Relaxed structures from a DFT study of a Si vacancy near the interface of SiO2 on Si(001) (model 3)

They can include metastable forms and reference structures, such as a clean host or a free molecule. Learned potentials proposed many of the starting structures, and made any amorphous part.

A periodic cell (H6O69Si132), relaxed in HSE06:
207
Lattice="10.8886 0 0 0 10.8886 0 0.5359 0.1607 30.0152" pbc="T T T"
O 2.817 8.189 0.225
O 8.31 2.713 0.319
Si 4.421 4.128 0.691
Si 1.667 7.096 0.678
Si 3.931 9.313 0.699
Si 1.293 1.291 0.789
Si 7.246 1.567 0.843
Si 9.163 9.13 0.838
Si 9.427 3.777 0.903
Si 7.473 7.389 0.871
Si 2.839 5.422 1.925
Si 0.102 8.204 2.047
Si 5.583 8.22 2.02
Si 2.818 0.021 2.051
Si 5.679 2.777 2.127
Si 8.326 5.51 2.067
Si 10.919 2.612 2.247
Si 8.306 10.875 2.191
Si 4.236 6.771 3.347
Si 4.23 1.384 3.389
Si 1.485 4.09 3.376
Si 1.448 9.566 3.437
Si 6.986 4.139 3.508
Si 9.713 6.795 3.452
Si 6.852 9.573 3.478
Si 9.62 1.311 3.637
Si 2.854 2.741 4.737
Si 2.856 8.155 4.715
Si 5.551 0.049 4.829
Si 0.152 5.433 4.801
Si 5.578 5.476 4.807
Si 8.28 8.172 4.765
Si 8.289 2.754 4.946
Si 0.122 10.85 4.898
Si 1.488 1.398 6.131
Si 4.218 4.081 6.116
Si 1.509 6.804 6.118
Si 4.192 9.535 6.112
Si 6.942 6.842 6.179
Si 9.618 9.485 6.205
Si 6.927 1.307 6.265
Si 9.665 4.187 6.263
Si 2.87 0.04 7.446
Si 10.989 2.709 7.513
Si 5.596 2.767 7.503
Si 2.831 5.421 7.46
Si 0.164 8.171 7.501
Si 5.526 8.165 7.505
Si 8.347 5.656 7.672
Si 8.238 10.716 7.676
Si 4.217 1.391 8.796
Si 1.474 4.079 8.821
Si 6.963 4.145 8.847
Si 4.157 6.788 8.818
Si 1.53 9.565 8.786
Si 9.629 1.32 8.868
Si 9.733 7.131 9.14
Si 6.837 9.264 9.118
Si 2.861 2.729 10.171
Si 8.278 2.731 10.196
Si 5.563 5.482 10.158
Si 11.045 5.467 10.193
Si 2.828 8.185 10.18
Si 11.033 10.841 10.161
Si 5.504 10.897 10.187
Si 9.668 9.149 11.102
Si 6.889 7.115 11.2
Si 6.891 1.342 11.521
Si 1.486 1.368 11.495
Si 4.26 4.068 11.516
Si 9.642 4.135 11.517
Si 4.107 9.623 11.549
Si 1.562 6.734 11.551
Si 8.255 10.615 12.549
Si 8.259 5.643 12.7
Si 5.526 8.231 12.747
Si 11.015 2.716 12.812
Si 10.969 8.067 12.756
Si 2.796 0.08 12.949
Si 5.572 2.748 12.942
Si 2.944 5.401 12.896
Si 9.584 1.179 13.87
Si 1.402 9.443 14.075
Si 6.89 9.502 14.144
Si 1.537 4.035 14.19
Si 6.963 4.242 14.175
Si 9.621 6.814 14.237
Si 4.292 6.868 14.169
Si 4.186 1.425 14.354
Si 8.357 2.637 15.271
Si 10.846 10.733 15.326
Si 2.804 8.168 15.44
Si 11.055 5.395 15.492
Si 5.768 5.746 15.616
Si 8.218 8.189 15.583
Si 5.588 10.887 15.574
Si 3.007 2.971 15.738
O 0.989 0.873 16.074
Si 10.039 3.616 16.599
Si 7.247 1.192 16.78
Si 4.186 4.637 16.824
Si 1.748 6.571 16.803
Si 4.009 9.621 16.806
Si 9.349 9.768 16.829
Si 0.751 2.021 17.189
O 2.271 2.603 17.207
Si 6.892 7.134 17.23
O 2.972 5.625 17.344
O 8.329 10.966 17.325
H 3.109 10.591 17.486
H 9.464 3.989 17.902
O 6.741 2.084 18.047
O 4.974 4.061 18.128
O 1.023 7.238 18.098
O 9.926 9.004 18.163
Si 5.349 8.542 18.353
O 11.115 1.295 18.533
Si 6.284 3.428 18.818
O 7.519 4.483 18.899
O 9.543 6.446 18.913
Si 10.583 7.699 18.879
Si 7.97 6.039 19.118
O 5.948 9.827 19.207
O 4.744 7.529 19.506
Si 10.889 1.268 20.127
O 5.843 3.057 20.31
O 11.036 8.153 20.362
O 9.312 1.214 20.537
O 0.671 2.609 20.691
O 7.734 6.329 20.716
Si 5.634 10.396 20.698
O 0.673 10.788 20.689
O 4.634 0.77 20.754
O 3.262 2.97 20.995
Si 4.562 7.662 21.117
Si 4.715 2.326 21.195
Si 10.915 9.444 21.326
O 7.024 10.894 21.328
O 1.594 4.958 21.442
O 3.046 7.247 21.485
O 4.923 9.192 21.523
Si 8.577 0.243 21.617
Si 1.796 3.34 21.577
O 9.334 9.705 21.575
O 5.533 6.687 21.954
Si 7.025 6.115 22.165
Si 2.329 6.08 22.343
O 6.972 4.557 22.623
O 5.225 2.519 22.721
O 0.755 9.169 22.731
O 8.723 0.881 23.084
O 1.564 2.793 23.076
O 3.46 5.267 23.161
O 1.333 6.728 23.428
O 7.731 6.943 23.369
Si 6.199 3.49 23.576
H 1.988 3.217 23.826
Si 0.653 8.101 23.934
O 10.015 7.783 24.275
O 7.21 2.554 24.413
Si 8.082 1.198 24.522
O 5.325 4.318 24.658
Si 3.923 5.106 24.687
Si 8.585 7.232 24.716
O 7.165 10.823 24.997
O 1.367 8.689 25.241
O 2.749 4.208 25.366
O 4.082 6.55 25.373
O 9.316 1.464 25.533
O 8.753 5.846 25.555
O 7.931 8.375 25.671
O 5.423 8.831 25.798
H 2.836 10.619 25.941
Si 6.868 9.561 25.977
O 0.761 2.691 26.212
Si 4.526 7.65 26.472
Si 2.123 9.444 26.452
Si 10.149 2.243 26.669
Si 2.037 3.57 26.668
O 9.355 3.624 27.01
Si 8.976 5.206 27.026
O 3.201 8.372 27.062
O 3.126 2.632 27.402
O 5.311 4.146 27.472
O 6.918 10.173 27.486
O 1.62 4.776 27.648
O 5.368 6.83 27.599
O 1.047 9.935 27.563
O 5.374 1.442 27.819
O 7.601 5.393 27.848
O 10.187 6.026 27.755
O 10.328 1.18 27.889
Si 4.579 2.824 28.076
Si 6.023 5.45 28.148
Si 6.152 0.223 28.563
Si 0.574 5.519 28.625
Si 11.027 10.78 28.602
O 9.941 9.778 29.282
O 1.381 6.702 29.375
O 5.099 10.189 29.381
H 7.739 7.297 29.453
O 7.21 0.913 29.564
O 4.432 3.131 29.659
O 10.894 4.449 29.682
O 5.786 5.357 29.756
O 1.022 0.392 29.852
H 2.409 2.449 29.904

A periodic cell (H6O69Si132, charge -3, net moment 1 μB), relaxed in HSE06:
207
Lattice="10.8886 0 0 0 10.8886 0 0.5359 0.1607 30.0152" pbc="T T T"
O 2.841 8.213 0.203
O 8.333 2.737 0.307
Si 4.44 4.15 0.704
Si 1.691 7.123 0.688
Si 3.957 9.334 0.707
Si 1.322 1.32 0.785
Si 9.193 9.151 0.833
Si 7.269 1.594 0.853
Si 9.445 3.802 0.912
Si 7.501 7.424 0.862
Si 2.864 5.448 1.934
Si 2.846 0.051 2.045
Si 5.612 8.245 2.023
Si 5.703 2.81 2.136
Si 8.358 5.555 2.056
Si 0.133 8.237 2.053
Si 0.06 2.636 2.241
Si 8.328 10.887 2.18
Si 4.248 1.413 3.4
Si 1.512 4.112 3.388
Si 4.265 6.805 3.356
Si 1.494 9.59 3.444
Si 7.013 4.208 3.488
Si 9.747 6.828 3.462
Si 6.873 9.602 3.491
Si 9.648 1.315 3.615
Si 2.911 8.194 4.741
Si 5.562 0.082 4.843
Si 2.879 2.768 4.761
Si 0.201 5.468 4.814
Si 5.607 5.524 4.826
Si 8.311 8.205 4.778
Si 8.326 2.806 4.864
Si 0.158 10.87 4.893
Si 4.238 4.132 6.138
Si 1.553 6.853 6.142
Si 1.521 1.403 6.152
Si 6.947 1.433 6.185
Si 9.703 4.167 6.217
Si 6.978 6.879 6.207
Si 4.253 9.548 6.18
Si 9.653 9.526 6.21
Si 0.151 2.741 7.523
Si 5.594 2.8 7.519
Si 2.905 5.496 7.515
Si 0.148 8.149 7.524
Si 2.853 10.907 7.499
Si 8.281 10.925 7.539
Si 8.385 5.583 7.603
Si 5.685 8.28 7.605
Si 4.208 1.411 8.814
Si 1.53 4.101 8.84
Si 9.694 1.352 8.884
Si 6.981 4.16 8.867
Si 4.275 6.867 8.88
Si 1.451 9.578 8.854
Si 9.668 7.007 9.062
Si 7.109 9.558 9.066
Si 5.548 0.062 10.15
Si 2.86 2.726 10.197
Si 8.286 2.724 10.209
Si 11.035 5.443 10.156
Si 5.695 5.564 10.246
Si 2.82 8.195 10.191
Si 10.812 10.685 10.273
Si 8.886 8.781 10.815
Si 1.434 1.275 11.423
Si 4.27 4.123 11.507
Si 9.671 4.098 11.538
Si 1.477 6.773 11.544
Si 7.147 7.012 11.482
Si 4.185 9.594 11.517
Si 6.864 1.381 11.567
Si 8.19 10.603 12.541
Si 10.725 8.091 12.58
Si 11.024 2.642 12.796
Si 5.572 8.193 12.781
Si 2.894 5.428 12.865
Si 8.284 5.466 12.883
Si 2.77 10.896 12.897
Si 5.523 2.766 12.957
Si 9.528 1.15 13.864
Si 1.283 9.357 13.959
Si 1.521 4.013 14.16
Si 4.252 6.877 14.162
Si 6.848 9.537 14.189
Si 4.144 1.381 14.325
Si 6.944 4.137 14.28
Si 9.661 6.78 14.258
Si 8.338 2.558 15.349
Si 10.814 10.689 15.28
Si 2.711 8.145 15.408
Si 11.056 5.351 15.521
Si 5.735 5.729 15.608
Si 8.208 8.159 15.559
Si 5.524 10.873 15.63
Si 2.998 2.948 15.694
O 0.977 0.784 16.079
Si 10.034 3.569 16.625
Si 7.231 1.122 16.834
Si 4.174 4.605 16.805
Si 1.745 6.52 16.81
Si 3.918 9.585 16.806
Si 9.334 9.72 16.81
Si 0.754 1.971 17.145
O 2.27 2.556 17.176
Si 6.864 7.127 17.204
O 2.98 5.592 17.38
O 8.299 10.878 17.388
H 3.038 10.496 17.593
H 9.552 3.923 17.977
O 6.761 2.017 18.139
O 4.964 3.987 18.108
O 1.033 7.169 18.142
O 9.95 8.975 18.161
Si 5.311 8.515 18.313
O 11.161 1.274 18.54
Si 6.28 3.397 18.809
O 7.502 4.467 18.909
O 9.523 6.424 18.928
Si 10.58 7.662 18.863
Si 7.938 6.035 19.081
O 5.905 9.804 19.198
O 4.738 7.511 19.517
Si 10.893 1.243 20.108
O 5.824 3.082 20.326
O 11.015 8.119 20.37
O 9.31 1.183 20.513
O 0.647 2.575 20.738
O 7.708 6.327 20.704
Si 5.619 10.38 20.674
O 0.667 10.765 20.699
O 4.635 0.768 20.767
O 3.245 2.949 21.028
Si 4.556 7.66 21.11
Si 4.714 2.325 21.195
Si 10.906 9.416 21.312
O 7.016 10.863 21.317
O 1.582 4.94 21.456
O 3.04 7.241 21.495
O 4.903 9.192 21.529
Si 8.569 0.224 21.592
Si 1.778 3.319 21.594
O 9.33 9.688 21.596
O 5.521 6.699 21.981
Si 7.017 6.123 22.146
Si 2.327 6.069 22.338
O 6.97 4.566 22.626
O 5.224 2.516 22.728
O 0.759 9.15 22.72
O 8.711 0.893 23.053
O 1.553 2.804 23.109
O 3.464 5.258 23.154
O 1.337 6.71 23.439
O 7.734 6.945 23.36
Si 6.2 3.493 23.568
H 1.99 3.247 23.84
Si 0.66 8.091 23.925
O 10.022 7.78 24.272
O 7.219 2.564 24.407
Si 8.099 1.212 24.499
O 5.329 4.318 24.657
Si 3.935 5.119 24.678
Si 8.586 7.235 24.704
O 7.191 10.834 24.988
O 1.373 8.686 25.23
O 4.113 6.572 25.342
O 2.755 4.243 25.369
O 9.347 1.489 25.491
O 8.758 5.853 25.545
O 7.941 8.385 25.66
O 5.44 8.855 25.793
H 2.858 10.608 25.9
Si 6.889 9.579 25.978
O 0.784 2.712 26.208
Si 2.138 9.447 26.435
Si 4.551 7.662 26.458
Si 10.168 2.255 26.651
Si 2.058 3.591 26.675
O 9.369 3.634 26.983
Si 9 5.219 27.02
O 3.217 8.373 27.039
O 3.159 2.649 27.378
O 5.341 4.159 27.455
O 1.072 9.961 27.535
O 6.943 10.199 27.477
O 5.397 6.836 27.571
O 1.645 4.792 27.655
O 10.222 6.038 27.721
O 5.393 1.456 27.804
O 7.626 5.405 27.838
O 10.337 1.181 27.851
Si 4.607 2.841 28.075
Si 6.048 5.46 28.148
Si 6.175 0.245 28.571
Si 0.595 5.542 28.633
Si 11.05 10.797 28.593
O 9.972 9.79 29.257
O 1.403 6.728 29.364
H 7.761 7.34 29.439
O 5.124 10.199 29.363
O 7.232 0.954 29.547
O 4.455 3.16 29.645
O 10.893 4.467 29.659
O 5.803 5.374 29.743
O 1.053 0.434 29.814
H 2.432 2.466 29.881

A periodic cell (H12O138Si265, charge +2), relaxed in HSE06:
415
Lattice="10.8886 10.8886 0 -10.8886 10.8886 0 0.5359 0.1607 30.0152" pbc="T T T"
O -8.07 8.193 0.186
O 2.817 8.193 0.182
O -2.565 2.707 0.282
O -2.571 13.604 0.277
Si 1.667 7.1 0.628
Si -6.949 9.313 0.645
Si 3.933 9.317 0.64
Si -6.472 15.013 0.644
Si 4.406 15.006 0.635
Si 1.664 17.988 0.616
Si -9.598 12.165 0.73
Si 1.288 12.177 0.728
Si -3.422 7.394 0.808
Si -1.733 9.132 0.782
Si -3.635 12.458 0.795
Si 7.25 12.452 0.784
Si -3.43 18.271 0.795
Si -1.74 19.998 0.757
Si -1.449 3.772 0.858
Si -1.454 14.67 0.851
Si 2.843 5.421 1.879
Si 2.829 16.31 1.867
Si -2.557 5.522 1.993
Si -5.304 8.22 1.971
Si 0.095 8.213 1.986
Si 5.577 8.21 1.958
Si -8.055 10.918 1.991
Si 2.825 10.922 1.984
Si -2.567 16.41 1.994
Si 0.092 19.098 1.977
Si 8.304 10.845 2.112
Si -2.578 10.879 2.146
Si -5.208 13.666 2.077
Si 5.673 13.66 2.06
Si 0.06 2.608 2.2
Si 0.047 13.513 2.192
Si 1.499 4.09 3.333
Si -6.656 6.759 3.276
Si 4.232 6.779 3.293
Si -6.657 12.279 3.34
Si 4.221 12.282 3.328
Si 1.489 14.981 3.329
Si -3.907 4.163 3.401
Si -1.165 6.794 3.389
Si -9.432 9.56 3.355
Si -4.039 9.579 3.427
Si 1.45 9.578 3.355
Si 6.827 9.58 3.409
Si -3.908 15.069 3.426
Si -1.172 17.687 3.383
Si 9.627 12.151 3.537
Si -1.254 12.211 3.575
Si -8.015 8.176 4.643
Si 2.84 8.161 4.645
Si 0.168 5.433 4.744
Si -5.32 5.472 4.732
Si -2.602 8.172 4.697
Si -8.023 13.632 4.705
Si 2.852 13.633 4.698
Si 0.155 16.331 4.744
Si -2.63 19.053 4.675
Si -2.598 2.741 4.766
Si -10.717 10.844 4.83
Si 0.14 10.856 4.827
Si 5.519 10.94 4.767
Si -5.341 10.952 4.776
Si -2.594 13.706 4.836
Si -5.318 16.366 4.758
Si -1.206 4.078 6.097
Si -3.947 6.824 6.083
Si 1.517 6.816 6.07
Si 6.931 6.867 6.123
Si -6.692 9.527 6.067
Si -1.256 9.499 6.115
Si 4.145 9.541 6.052
Si 9.558 9.517 6.098
Si -9.382 12.273 6.105
Si -3.962 12.303 6.129
Si 1.494 12.278 6.089
Si 6.901 12.291 6.103
Si -6.678 14.995 6.092
Si 4.215 14.983 6.07
Si 1.538 17.675 6.06
Si -1.205 15.087 6.212
Si 0.251 19.201 7.282
Si -2.584 5.442 7.428
Si 0.127 8.143 7.437
Si -5.311 8.19 7.435
Si 5.512 8.206 7.426
Si -8.022 10.9 7.427
Si 2.819 10.895 7.444
Si 0.135 2.721 7.468
Si 2.852 5.459 7.455
Si -2.601 10.9 7.454
Si 8.261 10.922 7.463
Si 0.118 13.607 7.467
Si 5.563 13.643 7.457
Si -5.306 13.666 7.458
Si 2.894 16.355 7.457
Si -2.578 16.512 7.594
Si 1.5 4.081 8.807
Si -1.22 6.782 8.791
Si 4.205 6.82 8.821
Si 1.465 9.521 8.794
Si 6.911 9.514 8.774
Si -3.971 9.552 8.81
Si -1.239 12.244 8.832
Si 4.212 12.245 8.764
Si -6.67 12.278 8.794
Si 9.649 12.252 8.823
Si 1.534 14.942 8.762
Si -3.933 15.027 8.844
Si 6.952 14.98 8.803
Si 4.25 17.709 8.821
Si 1.493 20.429 8.83
Si -2.594 18.874 9.944
Si -2.599 8.148 10.114
Si 0.131 5.421 10.156
Si 5.55 5.436 10.184
Si 2.823 8.178 10.171
Si -5.34 10.928 10.154
Si 0.121 10.866 10.172
Si 5.552 10.909 10.155
Si -8.034 13.601 10.162
Si -2.619 13.6 10.183
Si 2.895 13.59 10.186
Si 8.286 13.616 10.188
Si 5.613 16.339 10.171
Si 2.868 19.064 10.166
Si 0.11 21.757 10.168
Si 0.308 16.121 10.334
Si -1.263 20.262 11.367
Si -1.218 4.081 11.536
Si -3.92 6.812 11.526
Si 1.49 6.766 11.516
Si -1.269 9.489 11.487
Si -6.697 9.589 11.521
Si 4.184 9.572 11.503
Si -9.38 12.224 11.506
Si 1.516 12.223 11.5
Si 6.884 12.264 11.528
Si -6.674 14.952 11.538
Si 4.264 14.965 11.521
Si -3.919 17.66 11.48
Si 1.527 17.688 11.538
Si -4.026 12.281 11.553
Si -1.274 14.952 11.559
Si 8.219 10.761 12.724
Si 0.163 2.692 12.839
Si 0.063 8.084 12.827
Si -5.307 8.215 12.804
Si 5.589 8.208 12.774
Si -2.679 10.834 12.799
Si 0.054 18.963 12.824
Si -2.57 5.445 12.909
Si 2.892 5.435 12.885
Si -8.047 10.915 12.938
Si 2.852 10.91 12.937
Si 0.195 13.583 12.852
Si -2.589 16.344 12.929
Si 2.935 16.306 12.897
Si 5.568 13.641 12.978
Si -5.343 13.656 12.987
Si 9.604 12.139 13.995
Si -1.299 12.202 14.047
Si 1.433 9.429 14.115
Si 1.43 20.314 14.111
Si 1.548 4.036 14.214
Si 4.288 6.867 14.169
Si -4.008 9.521 14.246
Si 6.892 9.499 14.215
Si 1.565 14.934 14.22
Si 4.292 17.775 14.199
Si -1.237 6.786 14.317
Si -3.94 15.039 14.34
Si 6.968 15.033 14.32
Si -1.234 17.669 14.325
Si -6.703 12.287 14.375
Si 4.196 12.284 14.364
Si 10.877 10.735 15.369
Si -0.004 10.753 15.367
Si 2.825 8.158 15.491
Si 8.381 13.513 15.452
Si -2.513 13.558 15.509
Si 2.814 19.05 15.504
Si 0.201 5.376 15.564
Si -5.119 5.745 15.646
Si 5.756 5.761 15.647
Si -2.647 8.18 15.632
Si 8.242 8.179 15.631
Si 5.587 10.881 15.64
Si 0.213 16.267 15.571
Si 3.025 2.961 15.749
Si -5.317 10.893 15.664
Si 3.043 13.844 15.756
O 1.041 0.88 16.076
O 1.051 11.776 16.084
Si -0.799 3.62 16.72
Si -0.784 14.53 16.759
Si 4.204 4.62 16.852
Si 1.78 6.549 16.861
Si -6.893 9.623 16.875
Si 4.011 9.614 16.858
Si 9.39 9.747 16.883
Si -1.502 9.752 16.878
Si -3.633 12.038 16.902
Si 7.265 12.032 16.88
Si 4.214 15.51 16.862
Si 1.783 17.443 16.872
Si 0.801 2 17.225
O 2.316 2.594 17.231
Si 0.812 12.893 17.235
O 2.327 13.488 17.236
Si -3.986 7.126 17.259
Si 6.902 7.125 17.259
O 2.998 5.597 17.397
O -2.55 10.907 17.396
O 8.34 10.902 17.397
O 3.004 16.488 17.396
H 3.093 10.568 17.538
H -7.816 10.559 17.57
H -1.276 3.999 18.06
O 6.753 12.911 18.149
O -5.877 14.892 18.117
H -1.204 14.935 18.11
O 5.01 14.902 18.137
O 1.057 7.213 18.152
O -0.902 8.99 18.193
O -4.141 12.895 18.187
O 1.055 18.09 18.168
O -0.908 19.868 18.197
Si -5.527 8.535 18.384
Si 5.366 8.538 18.386
O 0.277 1.227 18.539
O 0.288 12.114 18.544
O -3.342 4.459 18.899
O -1.335 6.441 18.929
Si -0.276 7.679 18.926
Si -4.587 14.292 18.87
Si 6.31 14.291 18.866
O -3.344 15.342 18.887
O -1.338 17.324 18.935
Si -0.28 18.561 18.935
Si -2.903 6.016 19.136
Si -2.907 16.899 19.132
O -4.921 9.822 19.22
O 5.965 9.824 19.227
O -6.128 7.517 19.525
O 4.762 7.517 19.523
Si 0.023 1.237 20.135
Si 0.034 12.128 20.14
O 0.162 8.135 20.408
O -5.057 14.003 20.367
O 5.855 13.969 20.36
O 0.155 19.019 20.417
O -1.549 12.073 20.518
O 9.328 12.069 20.516
O 0.675 2.599 20.667
O -3.156 6.308 20.723
Si -5.235 10.397 20.712
Si 5.647 10.393 20.72
O -10.193 10.769 20.722
O 0.707 10.772 20.728
O 0.687 13.491 20.667
O -3.167 17.188 20.716
O -6.22 11.672 20.752
O 4.656 11.663 20.763
O -7.633 13.837 21.02
O 3.269 13.851 21.002
Si -6.32 7.664 21.136
Si 4.565 7.658 21.135
Si -6.172 13.219 21.228
Si 4.722 13.214 21.224
O -3.839 10.878 21.335
O 7.04 10.878 21.348
O 1.595 4.952 21.424
Si 0.053 9.433 21.369
O 1.601 15.846 21.42
Si 0.045 20.322 21.371
O 3.046 7.243 21.483
O -5.96 9.197 21.529
O 4.923 9.19 21.533
O 3.049 18.142 21.487
Si 1.783 3.333 21.575
O -1.527 9.701 21.613
O 9.354 9.7 21.616
Si -2.287 11.127 21.62
Si 8.594 11.126 21.624
Si 1.799 14.228 21.568
O -5.351 6.687 21.968
O 5.533 6.681 21.969
Si -3.864 6.104 22.176
Si -3.868 16.989 22.173
Si 2.334 6.066 22.332
Si 2.337 16.961 22.331
O -3.913 4.547 22.633
O -3.912 15.435 22.637
O 0.788 9.156 22.767
O -5.666 13.394 22.754
O 5.221 13.398 22.752
O 0.782 20.051 22.769
O 1.519 2.799 23.071
O 3.475 5.248 23.134
O -2.149 11.809 23.067
O 8.741 11.81 23.069
O 1.545 13.687 23.064
O 3.477 16.142 23.131
O 1.349 6.701 23.434
O -3.156 6.94 23.368
O 1.348 17.593 23.431
O -3.15 17.833 23.353
Si -4.685 14.372 23.595
Si 6.204 14.374 23.592
H 1.957 3.211 23.819
H 1.973 14.108 23.813
Si 0.669 8.069 23.951
Si 0.669 18.96 23.951
O -0.861 7.751 24.265
O -0.861 18.641 24.27
O -3.673 13.44 24.435
O 7.214 13.44 24.433
Si -2.796 12.086 24.51
Si 8.09 12.085 24.511
Si 3.924 5.103 24.666
Si -2.294 7.217 24.71
O -5.558 15.214 24.667
O 5.331 15.216 24.664
Si 3.927 15.998 24.663
Si -2.297 18.105 24.701
O 7.178 10.805 24.95
O -3.705 10.806 24.954
O 2.746 4.201 25.332
O 1.363 8.638 25.275
O 2.745 15.103 25.331
O 4.075 17.447 25.344
O 1.366 19.53 25.274
O 4.067 6.55 25.351
O -2.141 5.827 25.543
O -1.566 12.33 25.528
O 9.316 12.328 25.535
O -2.15 16.711 25.528
O -2.935 8.365 25.667
O 7.945 8.361 25.657
O -5.447 8.825 25.756
O 5.434 8.82 25.752
Si 6.878 9.549 25.934
Si -4.003 9.552 25.941
H -8.047 10.603 25.884
H 2.831 10.604 25.896
O 0.764 2.679 26.181
O 0.763 13.576 26.174
Si 4.538 7.648 26.441
Si -6.344 7.651 26.439
Si -8.74 9.436 26.438
Si 2.139 9.433 26.444
Si 2.039 3.559 26.63
Si -0.73 13.124 26.647
Si 2.038 14.452 26.625
Si -0.731 2.232 26.651
O -1.522 3.611 27.003
Si -1.909 5.189 27.01
O -1.525 14.501 26.996
Si -1.911 16.08 26.997
O -7.649 8.383 27.057
O 3.233 8.382 27.06
O 3.128 13.507 27.348
O -3.959 10.175 27.448
O 6.924 10.169 27.441
O -7.76 13.509 27.363
O -5.577 15.032 27.447
O 5.312 15.031 27.441
O 1.627 4.765 27.613
O -5.495 6.825 27.559
O 5.389 6.826 27.563
O 1.082 9.94 27.569
O 1.63 15.652 27.618
O 1.099 20.84 27.565
O -0.701 6.017 27.738
O -0.698 16.912 27.711
O -3.277 5.368 27.846
O -5.508 12.334 27.787
O 5.379 12.331 27.776
O -3.277 16.263 27.836
O -0.537 12.074 27.876
O 10.351 12.07 27.881
Si -6.311 13.709 28.038
Si 4.575 13.707 28.027
Si -4.857 16.333 28.113
Si 6.029 16.331 28.112
Si -4.728 11.112 28.517
Si 6.158 11.11 28.507
Si 0.585 5.512 28.585
Si 0.136 10.771 28.578
Si 11.03 10.766 28.575
Si 0.581 16.411 28.571
O 9.929 9.744 29.205
O -0.968 9.765 29.226
O 1.393 6.698 29.329
O -5.781 10.187 29.335
O 5.108 10.19 29.332
O 1.387 17.602 29.313
H -3.174 7.312 29.393
H -3.177 18.175 29.382
O -3.675 11.799 29.528
O 7.22 11.801 29.508
O -6.474 14.016 29.625
O 4.404 14.014 29.612
O 0.017 15.355 29.649
O 0.036 4.442 29.658
O -5.102 16.243 29.725
O 5.773 16.244 29.722
H 2.387 2.383 29.782
H 2.37 13.298 29.784
O -9.928 11.235 29.889
O 0.969 11.246 29.879
